Relaxed structures from a DFT study of interstitial H at the antiphase boundary on (110) in SiC (F-43m)

They can include metastable forms and reference structures, such as a clean host or a free molecule. Learned potentials proposed many of the starting structures, and made any amorphous part.

A guest at one site (C176HSi176, charge +1), relaxed in r2SCAN:
353
Lattice="6.1609 -8.7129 0 6.1609 8.7129 0 0 0 34.0665" pbc="T T T"
Si 4.609 -6.338 0.69
Si 7.713 -6.342 0.683
C 6.159 -5.258 0.711
Si 1.537 -1.977 0.679
Si 4.616 -1.964 0.695
Si 7.705 -1.964 0.689
Si 10.782 -1.978 0.678
C 3.079 -0.886 0.684
C 6.161 -0.884 0.682
C 9.246 -0.881 0.678
Si 4.624 2.377 0.679
Si 7.698 2.38 0.68
C 3.081 3.467 0.683
C 6.16 3.47 0.68
C 9.24 3.471 0.683
C 6.159 7.827 0.679
Si 6.16 -8.511 2.232
Si 3.077 -4.151 2.235
Si 9.244 -4.152 2.234
C 4.621 -3.063 2.213
C 7.702 -3.062 2.211
Si 3.081 0.205 2.235
Si 6.161 0.208 2.235
Si 9.24 0.205 2.234
C 1.539 1.291 2.21
C 4.62 1.293 2.209
C 7.701 1.293 2.209
C 10.78 1.29 2.212
Si 6.16 4.561 2.231
C 4.62 5.649 2.208
C 7.7 5.65 2.209
Si 6.162 -4.146 2.26
Si 1.54 -1.975 3.749
Si 10.782 -1.975 3.748
Si 4.621 2.382 3.749
Si 7.7 2.383 3.749
Si 4.619 -6.331 3.752
Si 7.703 -6.332 3.751
C 6.161 -5.246 3.787
Si 4.62 -1.972 3.754
Si 7.702 -1.972 3.753
C 3.08 -0.887 3.779
C 6.161 -0.887 3.779
C 9.242 -0.887 3.778
C 3.08 3.469 3.778
C 6.161 3.469 3.777
C 9.241 3.469 3.779
C 6.161 7.825 3.777
Si 6.161 -8.504 5.336
Si 3.08 -4.147 5.338
Si 6.161 -4.146 5.343
Si 9.242 -4.147 5.337
C 4.621 -3.066 5.258
C 7.701 -3.066 5.257
Si 3.081 0.209 5.337
Si 6.161 0.21 5.337
Si 9.241 0.209 5.337
C 1.54 1.289 5.256
C 4.621 1.29 5.256
C 7.701 1.291 5.256
C 10.782 1.29 5.257
Si 6.161 4.566 5.336
C 4.621 5.647 5.255
C 7.701 5.647 5.256
Si 4.621 -6.341 6.786
Si 7.702 -6.341 6.786
Si 1.54 -1.985 6.785
Si 4.621 -1.984 6.787
Si 7.701 -1.984 6.786
Si 10.782 -1.985 6.785
Si 4.621 2.372 6.785
Si 7.701 2.372 6.785
C 6.161 -5.247 6.913
C 3.081 -0.891 6.911
C 6.161 -0.89 6.911
C 9.242 -0.891 6.911
C 3.081 3.466 6.91
C 6.161 3.466 6.91
C 9.242 3.466 6.911
C 6.161 7.822 6.91
C 6.161 -4.56 8.398
C 3.081 -0.203 8.396
C 6.161 -0.203 8.396
C 9.242 -0.203 8.396
C 3.081 4.153 8.396
C 6.161 4.153 8.396
C 9.242 4.153 8.396
C 6.161 8.509 8.396
Si 4.621 -3.467 8.531
Si 7.702 -3.468 8.531
Si 1.541 0.889 8.531
Si 4.621 0.889 8.53
Si 7.702 0.889 8.53
Si 10.782 0.889 8.531
Si 4.621 5.245 8.53
Si 7.702 5.245 8.53
Si 6.162 -5.661 9.98
Si 3.081 -1.304 9.979
Si 6.162 -1.304 9.979
Si 9.242 -1.304 9.979
Si 3.081 3.052 9.979
Si 6.162 3.052 9.979
Si 9.242 3.052 9.979
Si 6.162 7.409 9.979
C 4.621 -2.385 10.051
C 7.702 -2.385 10.051
C 1.541 1.971 10.05
C 4.621 1.971 10.05
C 7.702 1.971 10.05
C 10.782 1.971 10.05
C 4.621 6.328 10.05
C 7.702 6.328 10.05
C 6.162 -4.564 11.528
C 3.081 -0.207 11.527
C 6.162 -0.207 11.527
C 9.242 -0.207 11.527
C 3.081 4.149 11.527
C 6.162 4.149 11.527
C 9.242 4.149 11.527
C 6.162 8.506 11.527
Si 4.621 -3.477 11.566
Si 7.702 -3.477 11.566
Si 1.541 0.879 11.565
Si 4.621 0.879 11.565
Si 7.702 0.879 11.565
Si 10.782 0.879 11.566
Si 4.621 5.236 11.565
Si 7.702 5.236 11.565
Si 6.162 -5.657 13.081
C 4.622 -2.388 13.096
C 7.702 -2.388 13.096
Si 3.081 -1.301 13.081
Si 6.162 -1.301 13.081
Si 9.242 -1.301 13.081
C 1.541 1.968 13.096
C 4.622 1.968 13.096
C 7.702 1.968 13.096
C 10.783 1.968 13.096
Si 3.081 3.056 13.081
Si 6.162 3.056 13.081
Si 9.242 3.056 13.081
C 4.622 6.325 13.096
C 7.702 6.325 13.096
Si 6.162 7.412 13.081
C 6.162 -4.566 14.623
Si 4.622 -3.477 14.63
Si 7.702 -3.477 14.63
C 3.082 -0.209 14.623
C 6.162 -0.209 14.623
C 9.243 -0.209 14.623
Si 1.541 0.88 14.63
Si 4.622 0.88 14.63
Si 7.702 0.88 14.63
Si 10.783 0.88 14.63
C 3.082 4.147 14.623
C 6.162 4.147 14.623
C 9.243 4.147 14.623
Si 4.622 5.236 14.63
Si 7.702 5.236 14.63
C 6.162 8.504 14.623
Si 6.162 -5.656 16.165
C 4.622 -2.388 16.166
C 7.702 -2.388 16.166
Si 3.082 -1.3 16.165
Si 6.162 -1.3 16.165
Si 9.243 -1.3 16.165
C 1.542 1.968 16.166
C 4.622 1.968 16.166
C 7.702 1.968 16.166
C 10.783 1.968 16.166
Si 3.082 3.056 16.165
Si 6.162 3.057 16.165
Si 9.243 3.056 16.165
C 4.622 6.325 16.166
C 7.702 6.325 16.166
Si 6.162 7.413 16.165
C 6.162 -4.566 17.709
Si 4.622 -3.477 17.701
Si 7.703 -3.477 17.701
C 3.082 -0.209 17.71
C 6.162 -0.209 17.71
C 9.243 -0.209 17.71
Si 1.542 0.88 17.701
Si 4.622 0.88 17.701
Si 7.703 0.88 17.701
Si 10.783 0.88 17.701
C 3.082 4.147 17.71
C 6.162 4.147 17.71
C 9.243 4.147 17.71
Si 4.622 5.236 17.701
Si 7.703 5.236 17.701
C 6.162 8.503 17.71
Si 6.163 -5.658 19.249
C 4.622 -2.388 19.236
C 7.703 -2.388 19.236
Si 3.082 -1.301 19.25
C 1.542 1.968 19.236
C 4.622 1.968 19.237
C 7.703 1.968 19.237
C 10.783 1.968 19.237
C 4.622 6.324 19.237
C 7.703 6.324 19.237
Si 6.163 -1.301 19.25
Si 9.243 -1.301 19.25
Si 3.082 3.055 19.25
Si 6.163 3.055 19.25
Si 9.243 3.055 19.25
Si 6.163 7.412 19.25
C 6.163 -4.564 20.804
Si 4.623 -3.478 20.765
Si 7.703 -3.477 20.765
C 3.082 -0.208 20.805
C 6.163 -0.207 20.805
C 9.243 -0.207 20.805
Si 1.542 0.879 20.765
Si 4.622 0.879 20.766
Si 7.703 0.879 20.766
Si 10.783 0.879 20.765
C 3.082 4.149 20.805
C 6.163 4.149 20.806
C 9.243 4.149 20.805
Si 4.623 5.235 20.766
Si 7.703 5.235 20.766
C 6.163 8.505 20.805
Si 6.163 -5.662 22.349
C 4.623 -2.385 22.281
C 7.703 -2.385 22.282
C 1.542 1.97 22.282
C 4.623 1.971 22.282
C 7.703 1.971 22.283
C 10.784 1.97 22.282
C 4.623 6.327 22.283
C 7.703 6.327 22.283
Si 3.082 -1.304 22.351
Si 6.163 -1.304 22.352
Si 9.244 -1.304 22.352
Si 3.083 3.052 22.352
Si 6.163 3.052 22.352
Si 9.243 3.052 22.352
Si 6.163 7.408 22.352
Si 4.623 -3.468 23.798
Si 7.703 -3.468 23.799
Si 1.543 0.887 23.799
Si 4.623 0.889 23.801
Si 7.703 0.889 23.801
Si 10.784 0.888 23.801
Si 4.623 5.245 23.802
Si 7.703 5.245 23.801
C 6.163 -4.561 23.931
C 3.083 -0.204 23.936
C 6.163 -0.203 23.936
C 9.244 -0.203 23.937
C 3.082 4.153 23.937
C 6.163 4.153 23.937
C 9.244 4.153 23.937
C 6.163 8.509 23.937
C 6.164 -5.248 25.413
C 3.083 -0.892 25.421
C 6.164 -0.89 25.422
C 9.244 -0.891 25.423
C 3.083 3.466 25.423
C 6.163 3.466 25.424
C 9.243 3.466 25.423
C 6.163 7.821 25.423
Si 4.622 -6.342 25.545
Si 7.705 -6.343 25.544
Si 1.542 -1.986 25.547
Si 4.623 -1.984 25.542
Si 7.704 -1.984 25.544
Si 10.784 -1.986 25.548
Si 4.623 2.371 25.547
Si 7.703 2.371 25.547
Si 6.163 -8.507 26.997
Si 3.081 -4.147 26.994
Si 6.165 -4.144 26.971
Si 9.246 -4.148 26.995
Si 3.084 0.207 26.993
Si 6.164 0.21 26.995
Si 9.243 0.209 26.996
Si 6.163 4.564 26.998
C 4.625 -3.067 27.073
C 7.706 -3.064 27.077
C 1.543 1.286 27.074
C 4.623 1.289 27.077
C 7.704 1.29 27.079
C 10.783 1.287 27.077
C 4.623 5.647 27.08
C 7.703 5.647 27.078
C 6.163 -5.257 28.521
Si 4.616 -6.334 28.577
Si 7.713 -6.34 28.578
Si 1.541 -1.976 28.587
Si 4.622 -1.968 28.574
Si 7.708 -1.965 28.581
Si 10.784 -1.977 28.588
C 3.083 -0.891 28.552
C 6.164 -0.886 28.556
C 9.249 -0.881 28.562
Si 4.626 2.379 28.586
Si 7.701 2.381 28.586
C 3.083 3.466 28.554
C 6.163 3.468 28.557
C 9.243 3.469 28.555
C 6.161 7.825 28.558
Si 6.139 -4.127 29.988
Si 6.166 -8.516 30.108
Si 3.073 -4.15 30.099
Si 9.248 -4.158 30.099
C 4.617 -3.065 30.119
C 7.694 -3.069 30.121
Si 3.095 0.191 30.101
Si 6.166 0.207 30.105
Si 9.246 0.21 30.112
C 1.551 1.275 30.115
C 4.625 1.291 30.127
C 7.707 1.296 30.129
C 10.8 1.314 30.138
Si 6.161 4.559 30.106
C 4.619 5.647 30.128
C 7.7 5.65 30.126
C 6.217 -5.245 31.626
Si 7.757 -6.4 31.653
Si 4.592 -6.327 31.671
Si 1.541 -1.98 31.662
Si 4.627 -1.975 31.659
Si 7.698 -1.964 31.66
Si 10.782 -1.981 31.662
C 3.086 -0.894 31.655
C 6.162 -0.885 31.656
C 9.244 -0.887 31.657
Si 4.632 2.376 31.662
Si 7.701 2.38 31.663
C 3.082 3.465 31.655
C 6.166 3.472 31.656
C 9.248 3.483 31.658
C 6.161 7.824 31.656
H 6.899 -4.378 31.754
Si 6.164 -8.518 33.203
Si 3.065 -4.152 33.213
Si 9.247 -4.162 33.212
C 4.608 -3.06 33.209
C 7.691 -3.069 33.209
Si 3.092 0.193 33.206
Si 6.164 0.206 33.205
Si 9.242 0.207 33.202
C 1.547 1.281 33.205
C 4.624 1.291 33.202
C 7.705 1.295 33.201
C 10.795 1.308 33.198
Si 6.159 4.558 33.205
C 4.616 5.647 33.201
C 7.697 5.651 33.203
Si 6.123 -4.103 33.351

A guest at one site (C176HSi176, charge +1), relaxed in r2SCAN:
353
Lattice="6.1609 -8.7129 0 6.1609 8.7129 0 0 0 34.0665" pbc="T T T"
Si 4.619 -6.327 0.664
Si 7.701 -6.323 0.652
C 6.161 -5.237 0.674
Si 1.538 -1.973 0.665
Si 4.62 -1.969 0.66
Si 7.702 -1.969 0.663
Si 10.781 -1.969 0.666
C 3.077 -0.882 0.677
C 6.16 -0.882 0.677
C 9.242 -0.88 0.679
Si 4.621 2.386 0.662
Si 7.7 2.384 0.665
C 3.081 3.477 0.678
C 6.16 3.474 0.679
C 9.24 3.474 0.678
C 6.161 7.832 0.682
Si 6.157 -8.502 2.214
Si 3.079 -4.152 2.216
Si 6.159 -4.138 2.203
Si 9.246 -4.139 2.212
C 4.619 -3.06 2.197
C 7.703 -3.056 2.205
Si 3.082 0.212 2.205
Si 6.163 0.207 2.214
Si 9.241 0.21 2.217
C 1.537 1.298 2.196
C 4.62 1.294 2.204
C 7.7 1.297 2.207
C 10.781 1.298 2.207
Si 6.159 4.561 2.218
C 7.699 5.649 2.206
C 4.626 5.66 2.211
Si 4.618 -6.326 3.732
Si 7.68 -6.284 3.67
Si 1.535 -1.989 3.735
Si 4.635 -1.986 3.725
Si 7.706 -1.969 3.735
Si 10.782 -1.968 3.743
Si 4.622 2.379 3.728
Si 7.701 2.382 3.736
C 6.149 -5.227 3.766
C 3.081 -0.906 3.755
C 6.163 -0.885 3.775
C 9.247 -0.88 3.778
C 3.078 3.473 3.774
C 6.156 3.467 3.779
C 9.24 3.47 3.777
C 6.177 7.841 3.789
C 4.614 -3.061 5.25
C 1.56 1.354 5.242
Si 6.154 -8.525 5.35
Si 3.075 -4.15 5.328
Si 6.154 -4.131 5.321
Si 9.234 -4.137 5.327
C 7.698 -3.058 5.255
Si 3.165 0.081 5.316
Si 6.178 0.203 5.33
Si 9.25 0.211 5.33
C 4.615 1.278 5.256
C 7.709 1.295 5.256
C 10.81 1.302 5.259
Si 6.154 4.562 5.328
C 7.696 5.645 5.255
C 4.618 5.65 5.258
H 2.562 1.775 5.476
Si 4.603 -6.334 6.791
Si 1.535 -2.003 6.787
Si 4.635 -1.998 6.786
Si 7.705 -1.98 6.784
Si 10.781 -1.983 6.785
Si 4.619 2.369 6.795
Si 7.693 2.372 6.785
Si 7.632 -6.278 6.875
C 6.121 -5.212 6.916
C 3.077 -0.908 6.92
C 6.163 -0.888 6.913
C 9.246 -0.884 6.912
C 3.06 3.466 6.916
C 6.151 3.468 6.909
C 9.229 3.47 6.911
C 6.172 7.829 6.918
C 6.155 -4.542 8.41
C 3.074 -0.197 8.388
C 6.157 -0.201 8.399
C 9.237 -0.198 8.399
C 3.077 4.161 8.402
C 6.155 4.152 8.399
C 9.238 4.155 8.399
C 6.154 8.51 8.404
Si 4.612 -3.461 8.544
Si 7.7 -3.451 8.539
Si 4.62 0.891 8.537
Si 7.696 0.894 8.534
Si 10.774 0.895 8.538
Si 7.696 5.242 8.539
Si 4.622 5.251 8.536
Si 1.528 0.88 8.55
Si 6.154 -5.654 9.993
Si 3.073 -1.3 9.988
Si 6.157 -1.297 9.988
Si 9.237 -1.297 9.987
Si 3.079 3.058 9.991
Si 6.157 3.054 9.987
Si 9.236 3.056 9.988
Si 6.154 7.409 9.991
C 4.614 -2.377 10.055
C 7.697 -2.378 10.058
C 1.536 1.975 10.055
C 4.615 1.973 10.054
C 7.697 1.974 10.054
C 10.778 1.976 10.056
C 4.614 6.33 10.055
C 7.695 6.33 10.053
C 6.156 -4.557 11.533
C 3.075 -0.202 11.531
C 6.156 -0.202 11.532
C 9.238 -0.202 11.532
C 3.075 4.153 11.533
C 6.156 4.153 11.531
C 9.237 4.154 11.532
C 6.156 8.51 11.532
Si 4.615 -3.471 11.575
Si 7.697 -3.471 11.576
Si 1.535 0.883 11.578
Si 4.616 0.883 11.575
Si 7.697 0.884 11.574
Si 10.777 0.884 11.576
Si 4.616 5.239 11.575
Si 7.696 5.239 11.575
Si 6.156 -5.652 13.092
C 4.616 -2.383 13.101
C 7.697 -2.383 13.102
Si 3.075 -1.297 13.091
Si 6.157 -1.296 13.091
Si 9.237 -1.296 13.091
C 1.535 1.973 13.101
C 4.616 1.973 13.101
C 7.697 1.973 13.101
C 10.778 1.973 13.101
Si 3.076 3.06 13.092
Si 6.157 3.06 13.09
Si 9.237 3.06 13.091
C 4.616 6.329 13.101
C 7.696 6.329 13.1
Si 6.156 7.416 13.091
C 6.157 -4.56 14.629
Si 4.616 -3.472 14.64
Si 7.697 -3.472 14.641
C 3.076 -0.205 14.627
C 6.157 -0.204 14.628
C 9.237 -0.204 14.628
Si 1.536 0.884 14.641
Si 4.617 0.884 14.64
Si 7.697 0.885 14.64
Si 10.777 0.885 14.64
C 3.076 4.152 14.628
C 6.157 4.152 14.628
C 9.237 4.152 14.628
Si 4.617 5.241 14.64
Si 7.697 5.24 14.64
C 6.157 8.508 14.628
Si 6.157 -5.652 16.177
C 4.617 -2.383 16.172
C 7.697 -2.383 16.172
Si 3.076 -1.295 16.176
Si 6.157 -1.295 16.176
Si 9.238 -1.295 16.176
C 1.536 1.973 16.172
C 4.617 1.973 16.172
C 7.697 1.973 16.172
C 10.778 1.973 16.172
Si 3.077 3.061 16.176
Si 6.157 3.061 16.176
Si 9.237 3.061 16.176
C 4.617 6.329 16.172
C 7.697 6.329 16.172
Si 6.157 7.417 16.176
C 6.157 -4.561 17.716
Si 4.617 -3.472 17.712
Si 7.698 -3.472 17.712
C 3.077 -0.205 17.715
C 6.157 -0.205 17.716
C 9.238 -0.205 17.716
Si 1.537 0.884 17.712
Si 4.617 0.884 17.712
Si 7.698 0.884 17.712
Si 10.778 0.884 17.712
C 3.077 4.152 17.716
C 6.157 4.152 17.715
C 9.238 4.152 17.716
Si 4.617 5.241 17.712
Si 7.697 5.241 17.712
C 6.157 8.508 17.716
C 4.617 -2.383 19.243
C 7.698 -2.383 19.243
C 1.537 1.973 19.243
C 4.617 1.973 19.243
C 7.698 1.973 19.243
C 10.778 1.973 19.243
C 4.617 6.329 19.243
C 7.698 6.329 19.243
Si 6.158 -5.653 19.262
Si 3.077 -1.296 19.261
Si 6.158 -1.296 19.262
Si 9.238 -1.296 19.262
Si 3.077 3.06 19.262
Si 6.158 3.06 19.261
Si 9.238 3.06 19.262
Si 6.158 7.417 19.262
C 6.158 -4.559 20.811
Si 4.618 -3.473 20.777
Si 7.698 -3.473 20.777
C 3.077 -0.203 20.811
C 6.158 -0.203 20.811
C 9.238 -0.203 20.811
Si 1.537 0.884 20.777
Si 4.618 0.884 20.777
Si 7.698 0.884 20.777
Si 10.778 0.884 20.777
C 3.077 4.154 20.811
C 6.158 4.154 20.811
C 9.238 4.154 20.811
Si 4.618 5.24 20.777
Si 7.698 5.24 20.777
C 6.158 8.51 20.811
C 4.618 -2.381 22.288
C 7.698 -2.381 22.289
C 1.537 1.976 22.289
C 4.618 1.976 22.289
C 7.698 1.976 22.289
C 10.779 1.976 22.289
C 4.618 6.332 22.289
C 7.698 6.332 22.289
Si 6.158 -5.656 22.363
Si 3.078 -1.299 22.363
Si 6.158 -1.299 22.363
Si 9.239 -1.299 22.363
Si 3.078 3.057 22.363
Si 6.158 3.057 22.363
Si 9.239 3.057 22.363
Si 6.158 7.413 22.363
Si 4.618 -3.462 23.812
Si 7.699 -3.462 23.812
Si 1.538 0.894 23.812
Si 4.618 0.894 23.812
Si 7.698 0.894 23.812
Si 10.779 0.894 23.812
Si 4.618 5.251 23.812
Si 7.699 5.25 23.812
C 6.158 -4.555 23.943
C 3.078 -0.199 23.943
C 6.158 -0.199 23.943
C 9.239 -0.199 23.943
C 3.078 4.158 23.943
C 6.158 4.157 23.943
C 9.239 4.157 23.943
C 6.158 8.514 23.943
C 6.159 -5.242 25.429
C 3.078 -0.886 25.429
C 6.159 -0.886 25.429
C 9.239 -0.886 25.429
C 3.078 3.471 25.429
C 6.159 3.47 25.429
C 9.239 3.47 25.429
C 6.159 7.827 25.429
Si 4.618 -6.336 25.557
Si 7.699 -6.336 25.557
Si 1.538 -1.98 25.557
Si 4.618 -1.979 25.557
Si 7.699 -1.979 25.557
Si 10.779 -1.979 25.557
Si 4.618 2.377 25.557
Si 7.699 2.377 25.557
Si 6.159 -8.499 27.006
Si 3.078 -4.142 27.006
Si 6.159 -4.142 27.005
Si 9.239 -4.142 27.006
Si 3.078 0.214 27.005
Si 6.159 0.214 27.006
Si 9.239 0.214 27.006
Si 6.159 4.571 27.006
C 4.619 -3.061 27.083
C 7.699 -3.061 27.083
C 1.538 1.295 27.083
C 4.619 1.295 27.083
C 7.699 1.295 27.083
C 10.78 1.295 27.083
C 4.619 5.652 27.084
C 7.699 5.652 27.084
Si 4.619 -6.325 28.593
Si 7.699 -6.325 28.592
C 6.159 -5.239 28.56
Si 1.538 -1.969 28.593
Si 4.619 -1.969 28.592
Si 7.699 -1.969 28.592
Si 10.78 -1.969 28.593
C 3.079 -0.882 28.56
C 6.159 -0.882 28.561
C 9.24 -0.882 28.561
Si 4.619 2.388 28.592
Si 7.699 2.388 28.593
C 3.079 3.474 28.561
C 6.159 3.474 28.561
C 9.24 3.474 28.561
C 6.159 7.83 28.561
Si 6.159 -8.502 30.108
Si 3.079 -4.146 30.108
Si 6.159 -4.145 30.106
Si 9.24 -4.145 30.107
C 4.619 -3.058 30.129
C 7.7 -3.058 30.129
Si 3.079 0.211 30.107
Si 6.159 0.211 30.107
Si 9.24 0.211 30.108
C 1.539 1.298 30.128
C 4.619 1.298 30.129
C 7.7 1.298 30.13
C 10.78 1.298 30.13
Si 6.159 4.567 30.108
C 4.619 5.655 30.13
C 7.7 5.654 30.13
Si 4.619 -6.326 31.657
Si 7.7 -6.325 31.655
C 6.16 -5.237 31.655
Si 1.539 -1.971 31.658
Si 4.619 -1.97 31.656
Si 7.7 -1.969 31.657
Si 10.78 -1.97 31.658
C 3.079 -0.881 31.656
C 6.159 -0.881 31.656
C 9.24 -0.881 31.657
Si 4.619 2.387 31.657
Si 7.7 2.386 31.658
C 3.079 3.476 31.656
C 6.16 3.475 31.657
C 9.24 3.475 31.657
C 6.16 7.832 31.658
Si 6.16 -8.503 33.194
Si 3.079 -4.148 33.194
Si 6.16 -4.145 33.19
Si 9.241 -4.145 33.193
C 4.619 -3.058 33.199
C 7.7 -3.058 33.2
Si 3.079 0.209 33.191
Si 6.16 0.209 33.193
Si 9.24 0.21 33.194
C 1.54 1.298 33.197
C 4.619 1.297 33.2
C 7.7 1.297 33.201
C 10.781 1.298 33.201
Si 6.16 4.565 33.195
C 4.62 5.655 33.202
C 7.7 5.654 33.201
